Relaxed surfaces of CuNbMo2Se6 (Pm)

Miller indices refer to the conventional cell with roughly a = 5.9 Å, b = 10.2 Å, c = 13.4 Å, beta = 99.0°. A slab's termination, or an adsorbate's site, needn't be the most stable one. Unless it was free, the lattice is the bulk crystal's, which may come from another functional.

A (13-1) slab (16 Cu, 32 Mo, 16 Nb and 96 Se atoms), relaxed in r2SCAN+rVV10 with the first 67 atoms held:
160
Lattice="13.7845 0 0 4.8063 19.7523 0 0 0 25.9471" pbc="T T F"
Mo 11.589 2.272 10.765
Mo 13.971 12.136 10.767
Cu 11.999 16.022 11.085
Se 5.914 0.409 11.45
Se 15.326 10.083 11.366
Se 12.875 0.188 11.465
Se 13.724 3.404 11.524
Se 7.454 6.784 11.47
Se 14.523 6.857 11.513
Se 8.305 10.264 11.476
Se 16.08 13.359 11.461
Se 9.81 16.675 11.478
Se 16.843 16.682 11.483
Se 6.703 3.586 11.632
Se 9.119 13.449 11.663
Se 9.663 1.005 11.796
Se 10.523 4.252 11.924
Se 11.39 7.565 11.939
Se 12.125 10.834 11.927
Se 2.696 1.08 11.991
Se 3.494 4.363 12.038
Se 4.29 7.625 11.975
Se 5.096 10.986 11.972
Se 12.867 14.034 12.027
Se 5.9 14.241 12.002
Se 6.721 17.511 11.981
Se 13.768 17.515 11.983
Cu 9.189 8.2 12.321
Cu 11.584 18.164 12.374
Mo 4.799 2.293 12.706
Mo 5.606 5.589 12.74
Nb 6.447 8.88 12.73
Mo 7.208 12.182 12.727
Mo 8.003 15.442 12.739
Nb 8.861 18.774 12.741
Cu 3.219 9.672 13.206
Nb 11.514 0.492 13.625
Mo 12.369 3.837 13.618
Nb 14.015 10.353 13.616
Mo 14.794 13.717 13.63
Mo 13.191 7.107 13.673
Mo 15.573 16.971 13.675
Cu 8.794 1.104 13.993
Se 16.929 14.918 14.274
Se 6.606 1.758 14.386
Se 13.639 1.765 14.391
Se 14.477 5.023 14.373
Se 7.516 5.244 14.358
Se 15.326 8.239 14.432
Se 9.056 11.619 14.378
Se 16.125 11.692 14.422
Se 9.907 15.099 14.384
Se 17.682 18.193 14.369
Se 8.305 8.421 14.54
Se 10.721 18.283 14.571
Se 11.265 5.839 14.704
Se 12.125 9.087 14.832
Se 12.992 12.4 14.847
Se 13.727 15.669 14.836
Se 3.517 2.593 14.889
Se 10.563 2.598 14.892
Se 4.298 5.915 14.899
Se 5.096 9.198 14.946
Se 5.892 12.46 14.883
Se 6.699 15.821 14.88
Se 14.469 18.869 14.935
Se 7.502 19.076 14.91
Se 13.754 8.57 6.546
Se 15.888 15.199 6.883
Se 10.342 6.224 7.304
Mo 12.371 7.316 8.111
Nb 10.924 0.483 8.336
Se 12.788 2.251 8.326
Nb 13.214 10.142 8.385
Se 8.207 11.874 8.406
Mo 14.353 14.102 8.403
Se 9.031 15.273 8.448
Mo 14.915 16.854 8.412
Se 17.107 18.124 8.42
Se 5.757 2.029 8.468
Mo 11.611 4.554 8.511
Se 6.589 5.412 8.471
Se 13.924 5.447 8.461
Se 15.329 11.74 8.52
Cu 10.384 11.123 8.62
Se 7.415 8.639 8.666
Se 9.837 18.507 8.697
Se 13.596 19.051 8.804
Se 9.721 2.85 8.933
Se 12.25 12.603 8.873
Se 12.697 15.863 8.862
Se 6.844 19.299 8.85
Se 2.699 2.812 9.009
Se 3.533 6.153 8.974
Se 5.219 12.636 8.994
Se 5.998 16.023 9.006
Se 4.346 9.386 9.083
Cu 13.654 0.216 9.183
Se 11.031 9.016 9.276
Cu 7.512 3.384 9.383
Cu 10.07 13.428 9.435
Nb 4.836 4.053 9.798
Mo 6.401 10.607 9.837
Nb 7.289 13.926 9.823
Mo 7.989 17.238 9.808
Mo 3.994 0.757 9.852
Mo 5.595 7.373 9.851
Cu 1.789 4.865 10.266
Mo 15.585 18.838 10.621
Mo 13.16 8.925 10.725
Nb 14.676 15.375 10.714
Nb 12.457 5.493 10.752
Cu 10.801 13.024 15.148
Cu 8.39 3.258 15.217
Mo 6.359 6.959 15.634
Mo 4.786 0.461 15.712
Nb 5.677 3.856 15.661
Mo 7.248 10.606 15.657
Nb 8.068 13.716 15.656
Mo 8.829 17.057 15.699
Cu 4.805 14.504 16.078
Nb 13.08 5.368 16.541
Nb 15.64 15.221 16.52
Mo 16.462 18.558 16.529
Mo 12.378 2.035 16.57
Mo 13.95 8.684 16.567
Mo 14.836 11.93 16.556
Cu 10.338 6.021 16.968
Cu 11.179 9.431 17.033
Se 16.037 9.921 17.332
Se 18.47 19.731 17.301
Se 7.707 3.303 17.438
Se 14.337 3.256 17.417
Se 15.131 6.65 17.393
Se 10.147 13.221 17.386
Se 16.937 13.216 17.433
Se 17.711 16.477 17.407
Se 6.739 0.219 17.52
Nb 6.806 8.766 17.501
Se 10.66 16.424 17.524
Se 8.116 6.558 17.58
Se 8.996 10.124 17.59
Cu 12.544 17.832 17.584
Se 10.571 0.787 17.714
Se 3.319 1.087 17.808
Se 4.796 7.143 17.809
Se 5.807 11.142 17.838
Se 13.853 13.851 17.801
Se 7.287 17.191 17.803
Se 11.318 4.034 17.888
Se 12.076 7.405 17.948
Se 13.03 10.657 17.875
Se 14.727 17.242 17.934
Mo 5.467 2.37 18.024
Mo 8.589 15.058 18.04
Nb 9.433 18.634 18.022
Mo 6.079 5.023 18.087
Mo 7.933 12.428 18.095
Se 4.653 3.917 19.713
Se 7.22 14.037 19.775

A (100) slab (8 Cu, 16 Mo, 8 Nb and 48 Se atoms), relaxed in r2SCAN+rVV10 with the first 33 atoms held:
80
Lattice="10.181 0 0 0 13.4255 0 0 0 25.3773" pbc="T T F"
Cu 0 5.234 10.73
Se 3.259 7.452 10.881
Se 6.922 7.452 10.881
Se 1.735 0.593 11.013
Se 5.091 0.633 10.98
Se 8.446 0.593 11.013
Se 0 7.543 10.982
Se 5.091 3.846 11.394
Se 3.396 10.732 11.442
Se 6.785 10.732 11.442
Se 0 10.733 11.55
Se 1.788 3.871 11.568
Se 8.393 3.871 11.568
Cu 5.091 6.152 11.622
Nb 5.091 8.919 12.116
Mo 1.722 8.967 12.194
Mo 8.459 8.967 12.194
Mo 1.705 1.915 13.183
Mo 8.476 1.915 13.183
Nb 5.091 1.955 13.218
Cu 5.091 4.725 13.716
Se 1.695 7.035 13.828
Se 8.486 7.035 13.828
Se 3.387 0.143 13.896
Se 6.794 0.143 13.896
Se 0 0.153 13.855
Se 5.091 7.025 13.946
Se 0 3.437 14.295
Se 1.789 10.332 14.326
Se 8.392 10.332 14.326
Se 5.091 10.224 14.357
Se 3.269 3.423 14.474
Se 6.912 3.423 14.474
Se 0 1.465 6.166
Mo 1.328 2.602 7.851
Mo 8.853 2.602 7.851
Se 1.726 8.073 7.98
Se 8.455 8.073 7.98
Se 2.99 0.779 8.099
Se 7.191 0.779 8.099
Se 5.091 7.952 8.071
Se 3.343 4.139 8.33
Se 6.838 4.139 8.33
Nb 5.091 2.228 8.384
Se 1.676 11.209 8.407
Se 8.505 11.209 8.407
Se 0 4.605 8.491
Se 5.091 11.056 8.484
Cu 5.091 5.789 8.852
Mo 3.39 9.429 9.304
Mo 6.791 9.429 9.304
Nb 0 9.469 9.252
Cu 0 12.508 9.784
Nb 0 2.434 10.274
Mo 3.201 2.365 10.256
Mo 6.98 2.365 10.256
Nb 0 8.597 15.045
Mo 3.173 8.479 15.063
Mo 7.008 8.479 15.063
Cu 0 11.707 15.612
Mo 3.4 1.43 16.03
Mo 6.781 1.43 16.03
Nb 0 1.463 16.104
Se 3.033 6.213 16.618
Se 7.149 6.213 16.618
Cu 0 4.26 16.697
Cu 5.091 5.083 16.749
Nb 5.091 7.855 16.777
Se 5.091 13.193 16.799
Se 1.724 13.104 16.873
Se 8.457 13.104 16.873
Se 5.091 2.856 17.325
Mo 1.318 7.887 17.348
Mo 8.863 7.887 17.348
Se 1.758 2.82 17.449
Se 8.423 2.82 17.449
Se 3.282 9.547 17.447
Se 6.899 9.547 17.447
Se 0 9.977 17.477
Se 0 6.047 18.354

A (100) slab (8 Cu, 16 Mo, 8 Nb and 48 Se atoms), relaxed in r2SCAN+rVV10 with the first 33 atoms held:
80
Lattice="10.181 0 0 0 13.4255 0 0 0 25.3773" pbc="T T F"
Cu 0 5.234 10.73
Se 3.259 7.452 10.881
Se 6.922 7.452 10.881
Se 1.735 0.593 11.013
Se 5.091 0.633 10.98
Se 8.446 0.593 11.013
Se 0 7.543 10.982
Se 5.091 3.846 11.394
Se 3.396 10.732 11.442
Se 6.785 10.732 11.442
Se 0 10.733 11.55
Se 1.788 3.871 11.568
Se 8.393 3.871 11.568
Cu 5.091 6.152 11.622
Nb 5.091 8.919 12.116
Mo 1.722 8.967 12.194
Mo 8.459 8.967 12.194
Mo 1.705 1.915 13.183
Mo 8.476 1.915 13.183
Nb 5.091 1.955 13.218
Cu 5.091 4.725 13.716
Se 1.695 7.035 13.828
Se 8.486 7.035 13.828
Se 3.387 0.143 13.896
Se 6.794 0.143 13.896
Se 0 0.153 13.855
Se 5.091 7.025 13.946
Se 0 3.437 14.295
Se 1.789 10.332 14.326
Se 8.392 10.332 14.326
Se 5.091 10.224 14.357
Se 3.269 3.423 14.474
Se 6.912 3.423 14.474
Se 0 1.493 6.131
Mo 1.327 2.601 7.839
Mo 8.854 2.601 7.839
Se 1.726 8.085 7.973
Se 8.455 8.085 7.973
Se 3.033 0.808 8.088
Se 7.148 0.808 8.088
Se 5.091 7.948 8.074
Se 3.292 4.19 8.349
Se 6.889 4.19 8.349
Nb 5.091 2.339 8.407
Se 1.673 11.215 8.417
Se 8.508 11.215 8.417
Se 0 4.594 8.495
Se 5.091 11.052 8.482
Cu 5.091 5.767 8.816
Mo 3.39 9.429 9.306
Mo 6.791 9.429 9.306
Nb 0 9.475 9.255
Cu 0 12.517 9.792
Nb 0 2.432 10.272
Mo 3.196 2.368 10.257
Mo 6.985 2.368 10.257
Nb 0 8.596 15.047
Mo 3.175 8.479 15.066
Mo 7.006 8.479 15.066
Cu 0 11.705 15.603
Mo 3.4 1.428 16.028
Mo 6.781 1.428 16.028
Nb 0 1.468 16.102
Se 3.028 6.211 16.612
Se 7.153 6.211 16.612
Cu 0 4.263 16.698
Cu 5.091 5.088 16.766
Nb 5.091 7.848 16.785
Se 5.091 13.192 16.797
Se 1.723 13.106 16.87
Se 8.458 13.106 16.87
Se 5.091 2.855 17.326
Mo 1.321 7.883 17.356
Mo 8.86 7.883 17.356
Se 1.756 2.816 17.451
Se 8.425 2.816 17.451
Se 3.284 9.544 17.451
Se 6.897 9.544 17.451
Se 0 9.972 17.462
Se 0 6.046 18.362

A (11-2) slab (12 Cu, 24 Mo, 12 Nb and 72 Se atoms), relaxed in r2SCAN+rVV10 with the first 40 atoms held:
120
Lattice="11.7496 0 0 -4.8073 15.6675 0 0 0 27.3637" pbc="T T F"
Se 0.092 15.267 11.691
Se 5.927 15.358 11.716
Nb 8.822 5.56 11.943
Nb 2.936 5.575 11.958
Se -2.838 11.617 11.961
Se 3.176 11.592 12.013
Cu 1.123 10.548 12.547
Mo -1.895 13.906 12.529
Mo 3.979 13.93 12.534
Se -1.891 7.897 12.579
Se 4.009 7.919 12.592
Se 0.984 4.137 12.834
Se 6.824 4.13 12.835
Se 7.784 0.542 12.997
Se 1.98 0.529 13.082
Mo 0.01 6.411 13.371
Mo 5.884 6.424 13.392
Se 5.957 12.588 13.397
Se 0.045 12.582 13.478
Cu 8.819 2.722 13.737
Se 6.931 8.693 13.85
Se 1.055 8.653 13.879
Mo 1.103 14.826 13.991
Mo 6.963 14.846 13.989
Se 3.936 5.042 14.274
Se 9.831 5.052 14.301
Se 4.917 1.431 14.514
Se 10.884 1.493 14.509
Cu 5.901 10.676 14.714
Mo 2.984 7.323 14.821
Mo 8.838 7.33 14.833
Cu -0.022 10.69 14.804
Se -2.926 13.325 14.767
Se 3.046 13.423 14.83
Nb 8.845 0.08 15.346
Se -2.075 9.657 15.355
Se 3.833 9.653 15.369
Nb -1.833 15.66 15.392
Se 6.892 5.926 15.672
Se 1.008 5.955 15.672
Se 6.401 10.021 6.426
Se -0.004 10.363 6.578
Se 2.829 2.266 7.139
Cu 4.507 10.86 7.362
Se -2.779 12.606 7.371
Se 2.965 12.653 7.409
Se 9.891 1.905 7.756
Nb 0.499 2.818 8.074
Nb 5.189 2.969 8.111
Se 6.813 4.924 8.116
Se 1.102 5.173 8.243
Mo 7.168 11.315 8.218
Mo 1.052 11.315 8.315
Se 5.935 13.504 8.72
Se 0.075 13.558 8.794
Se -2.775 9.805 9.012
Se 2.988 9.828 9.033
Mo 8.78 3.614 9.242
Mo 3.186 3.798 9.273
Se 9.796 5.887 9.477
Se 4.048 6.075 9.533
Mo -1.845 12.15 9.704
Mo 3.963 12.158 9.703
Se 6.715 2.184 9.943
Cu 10.63 1.382 9.961
Se 3.054 14.44 10.231
Se -2.793 14.452 10.212
Se 1.188 2.202 10.296
Cu 8.824 7.972 10.408
Se 5.994 10.719 10.416
Mo -0.012 4.567 10.528
Mo 5.865 4.579 10.527
Cu 2.908 8.018 10.474
Se 0.016 10.602 10.461
Se 0.845 6.903 11.034
Se 6.77 6.908 11.05
Nb 1.121 12.979 11.113
Nb 6.98 13.046 11.072
Se 3.983 3.217 11.524
Se 9.777 3.169 11.451
Se 1.914 2.341 15.861
Se 7.831 2.424 15.969
Nb 5.883 8.27 16.242
Nb -0.006 8.275 16.262
Se 0.254 14.319 16.314
Se 5.978 14.347 16.272
Mo 0.015 0.963 16.819
Mo 5.887 0.987 16.839
Se 1.095 10.677 16.835
Se 6.95 10.615 16.903
Cu -1.81 13.241 16.853
Se 4.687 3.353 17.094
Se -1.962 6.827 17.14
Se 3.911 6.876 17.159
Cu 6.98 4.218 17.431
Se -0.855 3.345 17.469
Mo 2.943 9.182 17.649
Mo 8.914 9.122 17.659
Se -2.988 15.126 17.811
Se 3.034 15.284 17.786
Se 4.048 11.592 17.909
Mo 2.694 1.724 18.106
Mo 8.807 1.904 18.168
Se -1.882 11.447 18.276
Se 1.037 7.796 18.61
Se 6.867 7.881 18.641
Cu 2.553 13.125 18.873
Mo 0.111 10.115 18.996
Se 4.789 0.331 19.11
Mo 5.624 10.103 19.07
Se 10.8 0.582 19.231
Nb 0.69 2.534 19.274
Nb 5.405 2.69 19.297
Se 7.727 3.668 19.626
Se -1.785 8.737 19.977
Se 3.811 8.914 20.017
Cu 8.268 10.378 19.972
Se 1.188 11.777 20.239
Se 3.058 3.209 20.254
Se 6.442 11.481 20.77

A (131) slab (16 Cu, 32 Mo, 16 Nb and 96 Se atoms), relaxed in r2SCAN+rVV10 with the first 65 atoms held:
160
Lattice="15.4685 0 0 6.4084 18.198 0 0 0 25.2798" pbc="T T F"
Se 7.344 1.628 10.634
Se 14.907 1.604 10.773
Se 5.854 4.638 10.779
Se 13.383 4.62 10.815
Se 11.912 7.638 10.759
Se 4.371 7.724 10.817
Se 10.363 10.729 10.752
Se 18.303 10.702 10.782
Se 8.867 13.729 10.784
Se 7.393 16.761 10.775
Se 15.229 16.857 10.84
Se 16.772 13.609 10.857
Cu 9.437 8.345 11.236
Se 10.176 3 11.726
Se 2.263 3.133 11.662
Se 14.791 8.995 11.675
Se 5.705 12.161 11.654
Se 13.196 12.203 11.683
Se 19.605 15.135 11.722
Se 10.217 18.076 11.663
Se 18.041 18.165 11.723
Se 8.725 5.992 11.806
Se 16.216 6.035 11.834
Se 7.116 9.151 11.78
Se 11.691 15.125 11.869
Nb 1.373 0.693 12.213
Mo 15.318 3.682 12.16
Mo 13.797 6.715 12.193
Nb 12.319 9.773 12.2
Mo 10.776 12.79 12.18
Mo 9.278 15.792 12.192
Cu 5.861 0.769 12.264
Cu 14.773 10.981 13.016
Cu 3.754 1.936 13.052
Nb 8.243 2.008 13.101
Mo 6.739 5.116 13.111
Nb 19.261 11.156 13.133
Mo 17.686 14.229 13.13
Mo 5.237 8.134 13.172
Mo 16.168 17.21 13.166
Se 4.324 5.795 13.447
Se 13.433 2.73 13.588
Se 11.887 5.772 13.586
Se 10.363 8.787 13.628
Se 18.303 8.805 13.592
Se 8.892 11.806 13.572
Se 16.819 11.892 13.63
Se 7.343 14.896 13.565
Se 15.283 14.869 13.595
Se 21.315 17.896 13.597
Se 5.8 2.826 13.653
Se 13.752 17.776 13.67
Cu 6.417 12.513 14.049
Se 10.176 1.104 14.535
Se 16.257 4.045 14.476
Se 8.613 4.135 14.536
Se 7.156 7.168 14.539
Se 14.711 7.3 14.475
Se 11.771 13.163 14.488
Se 18.153 16.329 14.467
Se 10.176 16.37 14.496
Se 5.705 10.16 14.619
Se 13.196 10.202 14.647
Se 19.565 13.318 14.593
Se 2.263 1.094 14.682
Se 19.877 17.179 6.797
Se 9.109 0.439 7.742
Se 7.445 3.536 7.721
Se 5.77 6.507 7.666
Se 4.299 9.515 7.815
Se 18.334 12.77 7.767
Se 14.915 3.505 7.863
Se 13.435 6.547 7.857
Se 10.473 12.585 7.949
Se 16.594 15.554 7.862
Se 8.839 15.697 7.949
Se 0.93 0.479 8.005
Se 11.955 9.572 7.959
Nb 5.266 11.767 8.036
Mo 19.03 15.229 7.985
Mo 17.836 17.699 8.042
Nb 9.858 2.872 8.068
Mo 8.119 6 8.139
Mo 6.736 8.701 8.167
Cu 12.65 4.197 8.509
Se 3.672 1.811 8.701
Se 2.255 4.842 8.726
Se 16.191 7.954 8.744
Se 9.076 8.188 8.705
Se 14.646 10.894 8.734
Se 13.182 13.941 8.667
Se 11.664 17.061 8.695
Se 7.459 11.082 8.896
Se 10.414 5.149 8.994
Se 5.639 14.263 8.961
Se 12.012 1.701 9.065
Cu 5.697 2.763 9.275
Cu 16.706 11.769 9.309
Mo 9.214 17.694 9.335
Mo 1.31 2.521 9.385
Nb 15.343 5.596 9.363
Mo 13.763 8.592 9.38
Mo 12.265 11.608 9.388
Nb 10.786 14.725 9.393
Cu 15.158 14.75 9.557
Cu 17.783 6.802 10.145
Mo 8.357 3.945 10.22
Nb 6.843 6.984 10.246
Mo 5.257 10.146 10.198
Cu 13.128 16.039 10.2
Mo 9.774 0.983 10.255
Mo 19.21 13.041 10.289
Nb 17.648 16.033 10.273
Nb 13.851 4.864 15.037
Mo 12.345 7.698 15.01
Mo 10.68 11.034 15.016
Nb 9.315 13.962 15.017
Mo 7.707 16.975 15.04
Mo 15.301 1.683 15.057
Cu 2.887 4.868 15.118
Cu 11.886 15.2 15.748
Cu 16.312 6.154 15.776
Mo 8.292 0.228 15.938
Nb 5.232 6.182 15.921
Mo 3.732 9.294 15.916
Mo 6.788 3.183 15.97
Mo 17.72 12.32 15.978
Nb 16.256 15.354 15.957
Cu 14.78 9.079 16.147
Se 12.998 0.923 16.225
Se 5.73 15.641 16.222
Se 5.897 0.896 16.408
Se 10.339 6.445 16.359
Se 8.467 10.167 16.366
Se 15.401 12.984 16.534
Se 4.355 3.843 16.625
Se 2.825 6.967 16.637
Se 16.855 9.998 16.602
Se 13.834 16.107 16.621
Nb 10.732 8.991 16.706
Cu 18.88 16.699 16.796
Mo 13.688 3.11 17.213
Mo 7.86 14.859 17.244
Nb 21.509 18.007 17.218
Se 8.666 2.237 17.338
Mo 12.462 5.549 17.298
Se 5.553 8.316 17.345
Se 4.108 11.362 17.319
Mo 9.044 12.405 17.288
Se 7.156 5.192 17.376
Se 10.332 14.502 17.443
Se 14.9 5.292 17.486
Se 11.391 11.347 17.517
Se 18.116 14.444 17.501
Se 8.481 17.284 17.546
Se 16.564 17.446 17.46
Se 16.006 2.161 17.559
Se 13.034 8.088 17.551
Se 11.583 3.558 18.369
Se 6.961 12.923 18.432

A (12-1) slab (12 Cu, 24 Mo, 12 Nb and 72 Se atoms), relaxed in r2SCAN+rVV10 with the first 52 atoms held:
120
Lattice="13.7845 0 0 3.2042 15.1982 0 0 0 28.3694" pbc="T T F"
Nb 7.259 13.214 11.717
Se 10.523 3.305 11.917
Se 3.494 3.393 12.049
Se 7.454 5.878 11.955
Se 14.523 5.942 12.012
Mo 4.799 1.234 12.309
Mo 13.971 11.265 12.289
Se 15.326 9.136 12.485
Se 4.29 6.606 12.612
Se 11.39 6.554 12.565
Se 8.305 9.292 12.627
Nb 14.718 14.488 12.867
Mo 5.606 4.462 12.974
Cu 9.189 7.105 13.062
Se 12.125 9.765 13.179
Se 16.08 12.333 13.205
Se 5.096 9.906 13.252
Cu 11.999 15.018 13.345
Se 9.119 12.382 13.42
Mo 12.369 2.574 13.5
Nb 6.447 7.694 13.593
Se 6.606 0.386 13.856
Se 13.639 0.392 13.862
Se 12.867 12.887 13.889
Se 5.9 13.095 13.905
Mo 13.191 5.773 14.18
Cu 3.219 8.38 14.212
Mo 7.208 10.935 14.222
Se 3.517 1.11 14.509
Se 10.563 1.114 14.513
Se 14.477 3.594 14.468
Se 7.516 3.813 14.495
Nb 14.015 8.97 14.745
Se 11.265 4.332 14.949
Mo 8.003 14.133 14.858
Cu 8.38 1.677 15.02
Se 1.542 6.739 15.141
Se 4.298 4.368 15.155
Se 8.305 6.897 15.282
Mo 14.794 12.27 15.402
Nb 5.657 2.205 15.497
Se 12.125 7.495 15.696
Se 9.056 10.067 15.735
Se 5.096 7.582 15.829
Se 2.341 10.131 15.792
Mo 12.369 0.256 16.069
Mo 6.401 5.423 16.089
Se 12.992 10.744 16.345
Se 3.144 13.325 16.264
Se 5.892 10.795 16.392
Se 9.907 13.481 16.407
Nb 13.116 3.479 16.647
Se 11.832 11.019 7.294
Se 10.357 5.985 7.527
Se 5.988 1.807 8.117
Se 12.745 1.859 8.181
Mo 11.564 4.088 8.499
Se 13.883 4.955 8.658
Se 6.613 5.225 8.742
Se 2.398 2.534 8.768
Se 9.721 2.529 8.76
Mo 12.167 6.693 8.984
Se 6.276 8.632 9.077
Cu 10.31 10.917 9.18
Cu 7.603 3.185 9.346
Se 14.279 8.142 9.272
Nb 12.951 10.347 9.279
Mo 4.105 1.087 9.438
Se 3.583 5.844 9.464
Nb 4.918 3.616 9.844
Se 8.12 11.471 9.808
Se 15.218 11.385 9.986
Mo 13.984 13.576 10.069
Se 11.099 8.675 10.163
Mo 11.558 1.527 10.393
Cu 1.809 4.415 10.407
Mo 5.665 6.857 10.578
Se 5.182 11.99 10.716
Se 16.142 14.61 10.671
Se 9.086 14.765 10.667
Se 12.074 12.13 10.845
Nb 12.445 4.806 10.985
Mo 6.415 9.887 11.146
Se 9.548 0.214 11.158
Cu 9.821 12.476 11.153
Se 2.677 0.147 11.339
Se 13.693 2.542 11.355
Se 6.719 2.718 11.524
Mo 13.179 8.071 11.624
Mo 7.221 8.652 16.823
Se 0.625 1.283 17.021
Cu 10.793 11.219 16.965
Se 13.791 13.978 17.099
Se 6.679 14.176 17.096
Se 7.755 1.303 17.194
Cu 10.418 4.071 17.214
Mo 13.977 6.672 17.19
Nb 8.048 11.899 17.377
Mo 5.522 0.345 17.548
Se 1.431 4.589 17.623
Se 8.16 4.493 17.718
Se 11.367 1.954 17.779
Mo 14.761 10.037 17.813
Mo 6.129 2.928 18.107
Se 9.343 7.844 18.15
Cu 4.803 12.274 18.188
Se 5.058 5.187 18.306
Nb 15.633 12.72 18.387
Se 12.199 5.262 18.476
Se 15.412 7.888 18.729
Se 5.626 8.432 19.038
Nb 7.338 6.546 19.107
Se 9.842 11.116 19.094
Cu 10.012 5.7 19.229
Mo 7.85 9.479 19.221
Se 4.756 1.522 19.54
Se 6.715 11.693 19.589
Se 14.021 11.324 19.686
Se 3.576 13.249 19.942
Se 8.485 5.948 21.11

A (20-1) slab (16 Cu, 32 Mo, 16 Nb and 96 Se atoms), relaxed in r2SCAN+rVV10 with the first 61 atoms held:
160
Lattice="10.181 0 0 0 26.5728 0 0 0 26.8315" pbc="T T F"
Se 5.091 12.24 11.825
Se 1.789 12.34 11.771
Se 8.392 12.34 11.771
Se 3.396 25.572 11.796
Se 6.785 25.572 11.796
Se 0 25.596 11.901
Se 1.695 9.013 12.003
Se 8.486 9.013 12.003
Se 3.259 22.247 11.964
Se 6.922 22.247 11.964
Se 0 22.358 12.043
Se 5.091 9.029 12.121
Cu 0 20.05 12.3
Cu 5.091 6.734 12.399
Mo 1.705 3.875 12.491
Nb 5.091 3.922 12.516
Mo 8.476 3.875 12.491
Nb 0 17.202 12.493
Mo 3.374 17.161 12.469
Mo 6.807 17.161 12.469
Cu 0 13.852 12.71
Nb 5.091 23.949 12.849
Mo 3.36 10.707 12.901
Mo 6.821 10.707 12.901
Nb 0 10.762 12.852
Mo 1.722 24.012 12.915
Mo 8.459 24.012 12.915
Cu 5.091 21.14 12.97
Se 0 5.603 13.244
Se 5.091 18.84 13.25
Se 3.269 5.628 13.422
Se 6.912 5.628 13.422
Se 1.788 18.903 13.415
Se 8.393 18.903 13.415
Se 0 2.303 13.53
Se 5.091 15.614 13.547
Se 3.387 2.302 13.573
Se 6.794 2.302 13.573
Se 1.735 15.582 13.588
Se 8.446 15.582 13.588
Se 3.396 12.469 14.722
Se 6.785 12.469 14.722
Se 1.789 25.81 14.698
Se 8.392 25.81 14.698
Se 0 12.493 14.828
Se 5.091 25.711 14.752
Se 3.259 9.145 14.891
Se 6.922 9.145 14.891
Se 1.695 22.483 14.93
Se 8.486 22.483 14.93
Se 0 9.256 14.969
Se 5.091 22.499 15.048
Cu 0 6.948 15.227
Cu 5.091 20.205 15.325
Nb 0 4.1 15.419
Mo 3.374 4.058 15.396
Mo 6.807 4.058 15.396
Mo 1.705 17.346 15.417
Mo 8.476 17.346 15.417
Nb 5.091 17.393 15.442
Cu 0 0.75 15.637
Se 0 4.844 7.443
Se 5.091 5.48 8.723
Se 3.347 12.02 8.812
Se 6.834 12.02 8.812
Se 1.699 25.464 8.776
Se 8.483 25.464 8.776
Se 0 8.967 8.948
Se 0 12.066 8.899
Se 5.091 25.288 8.878
Se 3.331 8.832 8.968
Se 6.85 8.832 8.968
Se 5.091 22.17 9.028
Se 1.729 22.262 8.965
Se 8.452 22.262 8.965
Cu 0 6.658 9.09
Nb 0 4.056 9.664
Cu 0 0.365 9.855
Cu 5.091 7.536 9.949
Nb 5.091 10.484 9.919
Cu 5.091 20.071 9.937
Nb 0 23.903 9.912
Mo 1.696 10.563 10.006
Mo 8.485 10.563 10.006
Nb 5.091 17.061 10.033
Mo 3.384 23.838 9.991
Mo 6.797 23.838 9.991
Mo 3.718 3.981 10.148
Mo 6.463 3.981 10.148
Se 0 18.883 10.136
Mo 1.472 16.914 10.188
Mo 8.709 16.914 10.188
Se 1.757 2.294 10.418
Se 8.424 2.294 10.418
Se 0 14.959 10.363
Se 3.218 18.778 10.444
Se 6.963 18.778 10.444
Se 5.091 2.003 10.633
Se 1.838 5.642 10.553
Se 8.344 5.642 10.553
Se 3.383 15.292 10.643
Se 6.798 15.292 10.643
Nb 5.091 10.824 15.806
Mo 1.893 10.93 15.839
Mo 8.288 10.93 15.839
Mo 3.178 24.16 15.832
Mo 7.003 24.16 15.832
Nb 0 24.271 15.795
Cu 5.091 8.015 15.921
Se 5.091 5.71 16.19
Se 0 19.064 16.297
Se 1.776 5.795 16.447
Se 8.405 5.795 16.447
Se 0 15.764 16.389
Se 3.278 19.074 16.393
Se 6.903 19.074 16.393
Se 1.728 2.449 16.46
Se 8.453 2.449 16.46
Se 5.091 2.486 16.468
Se 3.395 15.761 16.458
Se 6.786 15.761 16.458
Se 2.084 13.009 17.614
Se 8.097 13.009 17.614
Nb 0 11.437 17.655
Nb 5.091 23.917 17.651
Se 3.026 22.284 17.824
Se 7.155 22.284 17.824
Se 0 26.139 17.844
Se 3.287 25.725 17.927
Se 6.894 25.725 17.927
Se 5.091 9.222 18.009
Se 1.778 9.63 18.114
Se 8.403 9.63 18.114
Mo 3.74 11.266 18.244
Mo 6.441 11.266 18.244
Mo 1.328 24.081 18.205
Mo 8.853 24.081 18.205
Mo 1.756 4.097 18.302
Mo 8.425 4.097 18.302
Cu 5.091 6.961 18.289
Mo 3.4 17.439 18.307
Mo 6.781 17.439 18.307
Cu 5.091 21.211 18.26
Nb 5.091 4.229 18.39
Cu 0 14.354 18.41
Nb 0 17.438 18.388
Cu 0 20.326 18.47
Se 5.091 19.129 19.263
Se 3.277 2.615 19.42
Se 6.904 2.615 19.42
Se 3.356 5.837 19.413
Se 6.825 5.837 19.413
Se 5.091 16.008 19.422
Se 1.766 19.044 19.447
Se 8.415 19.044 19.447
Se 1.708 15.841 19.491
Se 8.473 15.841 19.491
Se 0 22.493 19.567
Se 5.091 12.656 19.72
Se 0 4.441 19.922
